Relaxed structures from a DFT study of these cases:
- a Ga dangling bond (backed by two As and one O) with added H near the interface of Al2O3 on Ga-terminated GaAs(001)
- a Ga dangling bond (backed by two As and one O) near the interface of Al2O3 on Ga-terminated GaAs(001)

They can include metastable forms and reference structures, such as a clean host or a free molecule. Learned potentials proposed many of the starting structures, and made any amorphous part.

A periodic cell (Al56As48Ga56H3O95, charge +1), relaxed in HSE06:
258
Lattice="11.3358 0 0 0 11.3358 0 -0.0466 0.1965 31.2178" pbc="T T T"
Ga 8.666 8.691 0.137
Ga 8.161 2.736 0.231
O 1.724 4.074 0.244
Ga 2.575 8.818 0.209
Ga 5.798 5.496 0.301
Ga 0.14 11.251 0.301
Ga 5.267 0.468 0.468
Ga 2.862 2.896 0.965
As 9.821 4.273 1.349
As 1.263 7.144 1.452
As 7.069 7.258 1.471
As 4.109 10.046 1.686
As 9.896 10.05 1.725
As 1.342 1.323 1.916
As 6.964 1.459 1.862
As 4.373 4.437 1.941
Ga 8.458 5.704 2.863
Ga 11.226 2.971 2.961
Ga 2.695 5.838 3.012
Ga 11.299 8.525 3.019
Ga 5.61 8.595 2.978
Ga 8.449 0.036 3.169
Ga 5.703 2.962 3.316
Ga 2.806 11.339 3.278
As 1.339 4.338 4.433
As 9.868 7.063 4.382
As 4.165 7.221 4.447
As 9.835 1.573 4.482
As 7.003 9.949 4.514
As 4.217 1.498 4.61
As 7.137 4.434 4.554
As 1.335 9.911 4.559
Ga 11.312 0.16 5.836
Ga 8.415 8.422 5.796
Ga 2.744 2.942 5.923
Ga 11.285 5.735 5.886
Ga 5.589 5.8 5.879
Ga 5.619 0.046 5.978
Ga 8.495 2.977 5.962
Ga 2.792 8.568 5.963
As 10.043 9.777 7.092
As 6.998 1.576 7.338
As 4.181 4.375 7.312
As 1.375 7.13 7.346
As 1.343 1.507 7.357
As 9.884 4.37 7.378
As 7.006 7.165 7.356
As 4.176 10.006 7.382
H 8.978 10.483 7.935
Ga 2.763 0.092 8.792
Ga 11.281 2.947 8.769
Ga 5.558 2.978 8.774
Ga 8.422 5.748 8.784
Ga 2.8 5.761 8.775
Ga 0.003 8.535 8.808
Ga 5.594 8.596 8.773
Ga 8.174 0.416 9.084
As 4.184 1.516 10.189
As 1.371 4.348 10.163
As 7.008 4.344 10.222
As 4.181 7.202 10.213
As 9.828 7.19 10.184
As 1.357 10.012 10.232
As 6.997 10.003 10.231
As 9.906 1.552 10.275
Ga 5.592 0.108 11.643
Ga 2.745 2.925 11.589
Ga 5.605 5.802 11.635
Ga 11.295 5.78 11.559
Ga 8.451 8.611 11.648
Ga 11.295 0.08 11.697
Ga 8.393 2.915 11.686
Ga 2.771 8.595 11.694
As 9.901 4.346 12.951
As 4.144 4.357 12.963
As 1.376 1.545 13.07
As 6.985 1.472 13.121
As 1.324 7.135 13.061
As 6.978 7.267 13.059
As 4.232 10.04 13.07
As 9.873 9.983 13.081
Ga 8.483 5.782 14.269
Ga 5.477 2.963 14.427
Ga 2.874 0.174 14.468
Ga 11.274 2.997 14.463
Ga 2.776 5.71 14.464
Ga 11.309 8.591 14.526
Ga 8.424 11.326 14.521
Ga 5.537 8.62 14.621
As 6.987 4.457 15.59
As 9.866 1.502 15.81
As 9.831 7.058 15.843
As 1.575 9.972 15.799
As 3.989 7.209 15.912
As 4.114 1.656 16.007
As 1.359 4.325 15.971
As 7.079 9.963 16.098
Ga 8.216 2.904 16.906
Ga 0.216 0.202 16.991
Ga 5.61 5.837 17.059
Ga 5.815 0.409 17.246
Ga 0.161 5.988 17.343
Ga 8.197 8.03 17.366
Ga 2.375 2.726 17.626
Ga 2.63 8.602 17.726
O 6.996 1.786 17.892
O 0.892 7.695 17.914
H 5.019 4.756 18.037
O 6.653 7.175 17.961
O 1.289 1.239 18.193
O 11.166 10.416 18.439
O 8.704 3.698 18.467
O 4.306 8.402 18.65
O 4.791 11.241 18.703
Al 11.091 8.712 18.825
O 11.251 5.083 18.93
O 9.416 8.019 18.868
O 2.828 3.888 19.009
O 2.322 9.986 19.224
Al 7.542 2.439 19.511
Al 5.805 7.622 19.558
Al 1.117 11.293 19.568
Al 10.024 3.879 19.693
Al 4.03 9.756 19.804
Al 5.207 0.793 20.127
O 6.38 3.782 20.082
Al 4.379 4.048 20.096
Al 1.375 4.758 20.14
O 4.912 6.056 20.224
O 6.918 0.759 20.323
O 9.131 2.308 20.315
O 1.878 6.601 20.291
O 0.338 3.174 20.354
O 7.335 6.911 20.404
O 6.066 9.313 20.442
Al 8.873 7.692 20.592
O -0.028 8.6 20.595
O 4.348 2.235 20.703
Al 7.225 5.2 20.812
O 10.897 11.28 20.785
O 9.037 4.918 20.866
O 1.854 0.889 21.002
Al 3.462 6.693 21.05
O 8.731 9.371 21.115
O 3.842 8.442 21.165
Al 7.327 10.505 21.211
O 4.275 11.021 21.191
O 3.074 4.657 21.282
Al 9.736 1.126 21.358
Al 0.568 7.076 21.416
Al 10.395 9.801 21.601
Al 0.894 2.209 21.671
O 0.298 5.299 21.651
Al 3.381 1.191 21.832
O 9.884 7.141 22.052
O 8.566 0.241 22.229
Al 5.024 9.267 22.258
Al 9.985 5.268 22.396
O 6.751 5.203 22.527
O 10.765 1.848 22.621
O 2.166 2.734 22.817
O 6.471 10.325 22.846
O 3.546 6.555 22.918
Al 2.98 4.477 23.037
O 1.051 7.685 23.019
O 6.041 7.87 23.041
O 6.675 2.108 23.267
O 9.019 3.857 23.316
Al 5.388 6.184 23.331
O 10.746 9.683 23.332
O 3.986 0.851 23.464
Al 7.228 3.794 23.508
O 4.627 4.376 23.622
O 3.724 9.402 23.605
Al 7.66 0.345 23.759
Al 10.652 7.622 23.828
Al 2.647 7.92 23.795
Al 9.837 2.458 24.001
O 10.633 5.827 24.024
Al 7.139 8.858 24.093
O 1.49 0.679 24.274
Al 5.337 1.616 24.278
Al 0.381 10.66 24.475
Al 3.08 10.892 24.456
Al 1.535 2.562 24.609
O 2.022 4.433 24.555
O 8.244 10.188 24.573
O 8.776 7.81 24.684
O 8.761 1.392 24.839
O 11.158 3.08 24.956
O 1.765 9.684 25.013
O 5.303 6.28 25.083
O 6.423 0.495 25.212
O 6.815 4.208 25.155
Al 5.007 4.453 25.409
Al 10.874 4.8 25.39
O 4.678 2.646 25.516
O 2.321 7.179 25.468
Al 9.483 9.38 25.5
O 11.021 8.169 25.571
O 6.117 8.95 25.625
O 10.609 10.773 25.826
O 3.99 11.39 25.935
Al 2.243 5.457 26.005
Al 1.334 8.46 26.226
O 9.397 5.124 26.327
Al 5.859 7.328 26.343
Al 7.79 1.15 26.413
O 2.026 2.292 26.37
Al 5.649 10.518 26.363
Al 8.968 7.094 26.495
Al 3.703 1.724 26.595
O 3.75 4.866 26.643
Al 7.608 4.568 26.703
O 0.627 5.226 26.73
O 7.347 6.499 26.816
O 7.924 2.778 27.036
O 8.883 8.904 27.096
O 4.614 7.23 27.583
Al 10.535 11.079 27.552
O 6.675 11.492 27.609
O 2.088 9.012 27.748
O 9.07 0.674 27.797
Al 0.862 2.29 27.767
O 6.051 4.526 27.786
O 4.834 9.834 27.841
O 0.694 0.549 28.02
O 10.678 3.155 27.985
O 9.954 6.908 27.987
Al 10.412 5.166 28.077
O 4.352 1.676 28.209
Al 4.512 5.533 28.252
Al 9.017 2.654 28.417
Al 3.748 8.538 28.38
O 11.012 9.694 28.509
O 8.633 4.508 28.739
Al 9.667 8.538 28.749
Al 4.844 11.317 28.75
Al 1.428 10.351 28.901
O 1.86 2.823 29.116
O 3.065 5.345 29.141
Al 7.699 11.45 29.199
Al 6.958 4.861 29.269
O 3.031 11.284 29.276
Al 3.138 1.707 29.518
O 0.113 5.339 29.565
O 5.703 6.039 29.718
O 8.425 9.839 29.707
Al 1.721 4.559 29.785
O 8.297 1.842 29.868
O 3.517 8.467 30.057
O 6.015 11.45 30.073
H 10.773 0.973 30.403
O 9.788 7.719 30.458
O 1.183 10.147 30.691
O 6.909 4.223 30.905
O 3.931 1.957 31.049
Ga 10.863 6.253 31.107

A periodic cell (Al56As48Ga56H3O95, net moment 1 μB), relaxed in HSE06:
258
Lattice="11.3358 0 0 0 11.3358 0 -0.0466 0.1965 31.2178" pbc="T T T"
Ga 8.673 8.685 0.147
Ga 8.169 2.729 0.239
O 1.746 4.082 0.23
Ga 2.579 8.811 0.216
Ga 5.803 5.488 0.313
Ga 0.141 11.246 0.309
Ga 5.284 0.469 0.469
Ga 2.865 2.896 0.969
As 9.831 4.253 1.349
As 1.268 7.137 1.456
As 7.076 7.249 1.473
As 4.142 10.036 1.665
As 9.901 10.044 1.733
As 1.348 1.319 1.914
As 6.971 1.457 1.871
As 4.377 4.43 1.95
Ga 8.471 5.688 2.863
Ga 11.223 2.95 2.987
Ga 2.7 5.833 3.028
Ga 11.307 8.516 3.035
Ga 5.626 8.593 2.994
Ga 8.454 0.03 3.188
Ga 5.707 2.959 3.335
Ga 2.844 11.333 3.251
As 1.334 4.333 4.441
As 9.861 7.051 4.375
As 9.842 1.552 4.51
As 4.175 7.217 4.453
As 1.387 9.909 4.519
As 7.006 9.95 4.535
As 4.214 1.496 4.612
As 7.148 4.43 4.56
Ga 0.006 0.098 5.823
Ga 8.435 8.424 5.813
Ga 2.734 2.932 5.937
Ga 11.276 5.735 5.896
Ga 5.597 5.795 5.891
Ga 5.628 0.071 6.002
Ga 8.475 2.955 5.987
Ga 2.796 8.566 5.97
As 10.157 9.663 7.001
As 4.176 4.373 7.315
As 1.387 7.115 7.347
As 1.324 1.494 7.359
As 6.973 1.597 7.377
As 9.88 4.36 7.386
As 7.004 7.171 7.364
As 4.181 10.006 7.389
H 9.142 10.679 7.928
Ga 2.757 0.092 8.793
Ga 11.256 2.923 8.795
Ga 5.548 2.982 8.777
Ga 8.419 5.749 8.786
Ga 2.802 5.753 8.769
Ga 0.009 8.526 8.783
Ga 5.604 8.611 8.8
Ga 8.264 0.309 8.961
As 4.172 1.52 10.197
As 1.359 4.349 10.161
As 6.995 4.352 10.229
As 4.169 7.207 10.215
As 9.822 7.201 10.181
As 1.338 10.017 10.228
As 6.981 10.04 10.241
As 9.849 1.563 10.291
Ga 5.581 0.106 11.641
Ga 2.73 2.929 11.587
Ga 5.594 5.812 11.632
Ga 11.279 5.783 11.553
Ga 8.422 8.629 11.626
Ga 11.265 0.106 11.673
Ga 8.383 2.925 11.687
Ga 2.757 8.607 11.687
As 4.132 4.362 12.964
As 9.882 4.362 12.962
As 1.358 1.548 13.07
As 6.968 1.479 13.124
As 1.312 7.141 13.057
As 6.969 7.277 13.06
As 9.86 9.99 13.07
As 4.212 10.05 13.078
Ga 8.471 5.799 14.274
Ga 5.467 2.967 14.424
Ga 2.854 0.181 14.467
Ga 11.259 3.004 14.455
Ga 2.761 5.716 14.458
Ga 11.294 8.601 14.512
Ga 8.412 11.332 14.508
Ga 5.524 8.627 14.612
As 6.977 4.462 15.594
As 9.854 1.506 15.809
As 9.823 7.071 15.849
As 1.559 9.977 15.801
As 3.983 7.207 15.912
As 4.101 1.661 16.011
As 1.347 4.327 15.971
As 7.069 9.969 16.095
Ga 8.204 2.905 16.905
Ga 0.201 0.206 16.991
Ga 5.605 5.837 17.062
Ga 5.802 0.411 17.239
Ga 0.151 5.99 17.339
Ga 8.19 8.044 17.363
Ga 2.367 2.73 17.619
Ga 2.631 8.593 17.703
O 6.982 1.789 17.9
O 0.891 7.691 17.92
O 6.651 7.178 17.966
H 5.014 4.765 18.059
O 1.277 1.243 18.197
O 11.155 10.419 18.445
O 8.697 3.695 18.471
O 4.301 8.4 18.659
O 4.787 11.232 18.704
Al 11.091 8.714 18.822
O 11.245 5.084 18.932
O 9.414 8.024 18.872
O 2.816 3.889 19.015
O 2.312 9.988 19.226
Al 7.539 2.442 19.511
Al 5.805 7.626 19.557
Al 1.112 11.296 19.563
Al 10.019 3.881 19.692
Al 4.013 9.755 19.801
Al 5.207 0.788 20.121
O 6.378 3.784 20.089
Al 4.377 4.048 20.09
Al 1.372 4.757 20.133
O 4.918 6.063 20.234
O 6.917 0.756 20.328
O 9.126 2.31 20.322
O 1.88 6.598 20.293
O 0.332 3.175 20.358
O 7.336 6.914 20.408
O 6.066 9.31 20.455
Al 8.874 7.694 20.59
O -0.027 8.599 20.596
O 4.348 2.232 20.697
Al 7.221 5.205 20.813
O 10.897 11.282 20.789
O 9.035 4.919 20.868
O 1.853 0.891 21.003
Al 3.463 6.694 21.051
O 8.731 9.372 21.121
O 3.832 8.445 21.172
Al 7.328 10.505 21.213
O 4.274 11.02 21.192
O 3.082 4.658 21.284
Al 9.736 1.127 21.36
Al 0.571 7.076 21.413
Al 10.397 9.801 21.599
Al 0.894 2.211 21.671
O 0.298 5.3 21.651
Al 3.382 1.19 21.827
O 9.884 7.142 22.054
O 8.566 0.243 22.232
Al 5.026 9.269 22.251
Al 9.986 5.269 22.394
O 6.755 5.207 22.53
O 10.766 1.848 22.624
O 2.165 2.737 22.818
O 6.472 10.327 22.85
O 3.547 6.555 22.921
Al 2.985 4.479 23.038
O 1.053 7.686 23.017
O 6.041 7.872 23.041
O 6.676 2.112 23.267
O 9.022 3.858 23.317
Al 5.39 6.186 23.331
O 10.748 9.684 23.331
O 3.986 0.856 23.462
Al 7.231 3.797 23.51
O 4.631 4.376 23.625
O 3.728 9.405 23.605
Al 7.661 0.345 23.76
Al 10.652 7.622 23.826
Al 2.649 7.923 23.794
Al 9.839 2.459 24.002
O 10.635 5.827 24.023
Al 7.139 8.861 24.091
O 1.491 0.679 24.273
Al 5.339 1.619 24.277
Al 0.383 10.66 24.473
Al 3.083 10.893 24.454
Al 1.537 2.564 24.608
O 2.024 4.435 24.555
O 8.246 10.189 24.574
O 8.778 7.811 24.683
O 8.764 1.391 24.837
O 11.16 3.082 24.955
O 1.766 9.683 25.007
O 5.31 6.282 25.082
O 6.423 0.496 25.207
O 6.822 4.21 25.158
Al 5.016 4.454 25.412
Al 10.877 4.802 25.389
O 4.683 2.646 25.517
O 2.323 7.18 25.467
Al 9.485 9.379 25.5
O 11.023 8.169 25.567
O 6.119 8.951 25.624
O 10.613 10.771 25.824
O 3.992 11.391 25.931
Al 2.247 5.458 26.009
Al 1.335 8.46 26.224
O 9.4 5.125 26.323
Al 5.866 7.329 26.342
Al 7.796 1.144 26.412
O 2.029 2.291 26.367
Al 5.653 10.521 26.364
Al 8.971 7.094 26.496
Al 3.706 1.723 26.595
O 3.755 4.867 26.636
Al 7.615 4.566 26.711
O 0.629 5.228 26.727
O 7.351 6.5 26.817
O 7.925 2.773 27.031
O 8.886 8.903 27.095
O 4.62 7.233 27.58
Al 10.541 11.076 27.552
O 6.689 11.483 27.599
O 2.091 9.014 27.742
O 9.079 0.675 27.791
Al 0.864 2.288 27.766
O 6.048 4.524 27.779
O 4.833 9.836 27.838
O 0.7 0.546 28.017
O 10.678 3.153 27.981
O 9.956 6.908 27.985
Al 10.41 5.166 28.078
O 4.353 1.671 28.209
Al 4.509 5.537 28.25
Al 9.018 2.647 28.414
Al 3.747 8.537 28.376
O 11.017 9.689 28.505
O 8.622 4.506 28.721
Al 9.668 8.537 28.756
Al 4.837 11.311 28.759
Al 1.43 10.346 28.908
O 1.866 2.826 29.108
O 3.035 5.371 29.099
Al 7.703 11.445 29.199
Al 6.948 4.848 29.27
O 3.029 11.285 29.276
Al 3.14 1.707 29.523
O 0.105 5.332 29.565
O 5.684 6.016 29.721
O 8.431 9.834 29.704
Al 1.72 4.566 29.775
O 8.297 1.837 29.861
O 3.51 8.47 30.048
O 6.021 11.45 30.063
H 10.776 0.955 30.396
O 9.792 7.713 30.457
O 1.186 10.14 30.693
O 6.914 4.215 30.904
O 3.94 1.957 31.045
Ga 10.868 6.245 31.12

A periodic cell (Al56As48Ga56H3O95, net moment 1 μB), relaxed in HSE06:
258
Lattice="11.3358 0 0 0 11.3358 0 -0.0466 0.1965 31.2178" pbc="T T T"
Ga 8.671 8.694 0.149
O 1.74 4.083 0.234
Ga 2.572 8.82 0.223
Ga 8.165 2.742 0.251
Ga 5.803 5.497 0.318
Ga 0.137 11.252 0.312
Ga 5.266 0.468 0.479
Ga 2.865 2.901 0.971
As 9.817 4.291 1.374
As 1.256 7.148 1.461
As 7.073 7.262 1.479
As 9.899 10.049 1.735
As 4.106 10.05 1.697
As 1.341 1.331 1.915
As 6.965 1.455 1.866
As 4.374 4.438 1.951
Ga 8.465 5.734 2.912
Ga 11.223 2.97 2.979
Ga 2.689 5.84 3.021
Ga 11.301 8.526 3.049
Ga 5.617 8.601 2.993
Ga 8.45 0.035 3.187
Ga 5.705 2.959 3.326
Ga 2.793 11.341 3.293
As 1.332 4.345 4.445
As 9.852 7.118 4.443
As 4.159 7.224 4.439
As 9.847 1.565 4.484
As 7.005 9.949 4.53
As 4.21 1.502 4.612
As 7.139 4.428 4.562
As 1.328 9.919 4.578
Ga 11.26 0.109 5.888
Ga 2.741 2.942 5.935
Ga 11.273 5.745 5.901
Ga 5.579 5.801 5.869
Ga 8.451 8.525 5.916
Ga 5.633 0.069 5.983
Ga 8.476 2.937 5.965
Ga 2.8 8.575 5.967
As 1.346 1.489 7.346
As 4.201 4.357 7.314
As 1.38 7.138 7.345
As 6.993 7.145 7.34
As 9.874 10.008 7.296
As 7.051 1.51 7.368
As 9.9 4.321 7.37
As 4.204 9.995 7.386
Ga 8.388 5.665 8.734
Ga 0.021 8.641 8.721
Ga 2.778 0.085 8.78
Ga 8.473 0.065 8.757
Ga 5.595 2.925 8.756
Ga 11.283 2.892 8.788
Ga 2.806 5.749 8.767
Ga 5.627 8.584 8.799
H 8.709 8.312 9.099
As 9.663 7.361 10
As 1.371 4.334 10.147
As 4.184 1.515 10.183
As 9.858 1.476 10.21
As 7.003 4.308 10.226
As 4.181 7.191 10.211
As 1.382 10.011 10.237
As 7.033 10.037 10.191
Ga 11.292 5.787 11.518
Ga 5.621 0.108 11.589
Ga 2.746 2.921 11.576
Ga 8.408 2.854 11.64
Ga 5.607 5.789 11.62
Ga 11.289 0.096 11.654
Ga 2.784 8.589 11.693
Ga 8.387 8.653 11.692
As 9.897 4.326 12.911
As 4.145 4.349 12.959
As 4.257 10.044 13.049
As 1.375 1.538 13.058
As 6.987 1.459 13.112
As 1.322 7.132 13.052
As 6.968 7.243 13.079
As 9.89 9.989 13.08
Ga 8.493 5.754 14.254
Ga 2.883 0.166 14.444
Ga 5.485 2.951 14.412
Ga 11.272 2.994 14.439
Ga 2.774 5.705 14.453
Ga -0.022 8.586 14.517
Ga 8.431 11.324 14.51
Ga 5.533 8.617 14.615
As 6.99 4.444 15.588
As 9.871 1.5 15.808
As 9.833 7.046 15.834
As 1.582 9.97 15.792
As 3.991 7.198 15.912
As 4.117 1.649 15.999
As 1.356 4.318 15.962
As 7.085 9.958 16.092
Ga 8.218 2.893 16.904
Ga 0.221 0.198 16.983
Ga 5.618 5.828 17.054
Ga 5.815 0.402 17.237
Ga 0.161 5.981 17.334
Ga 8.201 8.027 17.352
Ga 2.379 2.724 17.612
Ga 2.64 8.588 17.7
O 6.994 1.78 17.899
O 0.898 7.686 17.914
H 5.027 4.755 18.049
O 6.661 7.168 17.961
O 1.291 1.238 18.192
O 11.17 10.414 18.438
O 8.704 3.69 18.469
O 4.311 8.395 18.655
O 4.797 11.228 18.701
Al 11.1 8.708 18.817
O 11.252 5.079 18.929
O 9.422 8.017 18.865
O 2.825 3.884 19.009
O 2.322 9.983 19.223
Al 7.546 2.439 19.51
Al 5.812 7.62 19.551
Al 1.122 11.291 19.559
Al 10.026 3.877 19.691
Al 4.024 9.75 19.799
Al 5.214 0.785 20.118
O 6.384 3.78 20.087
Al 4.382 4.045 20.087
Al 1.378 4.753 20.131
O 4.923 6.058 20.229
O 6.923 0.754 20.328
O 9.132 2.307 20.322
O 1.884 6.595 20.291
O 0.339 3.171 20.357
O 7.342 6.911 20.405
O 6.071 9.306 20.452
Al 8.88 7.693 20.584
O -0.023 8.595 20.591
O 4.353 2.228 20.694
Al 7.226 5.202 20.812
O 10.901 11.28 20.785
O 9.04 4.916 20.866
O 1.857 0.886 21.003
Al 3.469 6.691 21.048
O 8.737 9.371 21.114
O 3.837 8.441 21.169
Al 7.332 10.502 21.213
O 4.281 11.017 21.19
O 3.085 4.653 21.281
Al 9.739 1.123 21.36
Al 0.575 7.073 21.412
Al 10.403 9.798 21.595
Al 0.898 2.206 21.671
O 0.302 5.297 21.65
Al 3.388 1.185 21.824
O 9.887 7.141 22.051
O 8.569 0.24 22.233
Al 5.028 9.267 22.251
Al 9.989 5.268 22.393
O 6.756 5.205 22.53
O 10.769 1.846 22.624
O 2.166 2.737 22.819
O 6.475 10.324 22.849
O 3.549 6.553 22.918
Al 2.986 4.477 23.036
O 1.055 7.684 23.016
O 6.042 7.871 23.043
O 6.677 2.111 23.27
O 9.022 3.857 23.318
Al 5.392 6.185 23.332
O 10.751 9.684 23.328
O 3.989 0.853 23.461
Al 7.231 3.796 23.513
O 4.632 4.376 23.626
O 3.728 9.404 23.604
Al 7.663 0.345 23.761
Al 10.655 7.623 23.825
Al 2.651 7.92 23.792
Al 9.84 2.458 24.002
O 10.635 5.828 24.023
Al 7.139 8.862 24.094
O 1.492 0.68 24.274
Al 5.339 1.617 24.28
Al 0.383 10.661 24.474
Al 3.083 10.893 24.454
Al 1.537 2.566 24.609
O 2.027 4.435 24.555
O 8.247 10.188 24.575
O 8.777 7.811 24.685
O 8.764 1.393 24.84
O 11.16 3.083 24.955
O 1.767 9.685 25.01
O 5.307 6.283 25.084
O 6.425 0.496 25.212
O 6.821 4.211 25.159
Al 5.013 4.455 25.413
Al 10.874 4.803 25.391
O 4.681 2.646 25.518
O 2.323 7.181 25.466
Al 9.486 9.379 25.502
O 11.024 8.172 25.567
O 6.118 8.953 25.627
O 10.612 10.773 25.825
O 3.992 11.393 25.932
Al 2.245 5.458 26.008
Al 1.336 8.462 26.225
O 9.397 5.128 26.325
Al 5.861 7.331 26.344
Al 7.794 1.147 26.416
O 2.027 2.293 26.369
Al 5.652 10.522 26.37
Al 8.967 7.096 26.497
Al 3.703 1.725 26.597
O 3.754 4.868 26.639
Al 7.611 4.568 26.714
O 0.627 5.228 26.728
O 7.347 6.503 26.819
O 7.922 2.776 27.035
O 8.883 8.905 27.096
O 4.616 7.236 27.584
Al 10.537 11.08 27.553
O 6.683 11.489 27.608
O 2.088 9.016 27.746
O 9.075 0.679 27.796
Al 0.861 2.293 27.767
O 6.045 4.528 27.784
O 4.83 9.838 27.843
O 0.696 0.551 28.019
O 10.674 3.158 27.984
O 9.954 6.911 27.985
Al 10.407 5.169 28.082
O 4.35 1.675 28.211
Al 4.505 5.54 28.254
Al 9.014 2.652 28.419
Al 3.745 8.54 28.383
O 11.013 9.694 28.507
O 8.62 4.512 28.724
Al 9.664 8.54 28.756
Al 4.834 11.315 28.763
Al 1.426 10.35 28.91
O 1.862 2.832 29.109
O 3.032 5.375 29.104
Al 7.696 11.453 29.208
Al 6.946 4.856 29.274
O 3.024 11.289 29.277
Al 3.135 1.712 29.523
O 0.099 5.336 29.57
O 5.682 6.024 29.724
O 8.427 9.841 29.708
Al 1.715 4.57 29.78
O 8.294 1.846 29.869
O 3.508 8.48 30.057
O 6.012 11.45 30.074
H 10.774 0.964 30.4
O 9.785 7.719 30.456
O 1.181 10.147 30.695
O 6.914 4.226 30.909
O 3.935 1.962 31.046
Ga 10.859 6.254 31.123
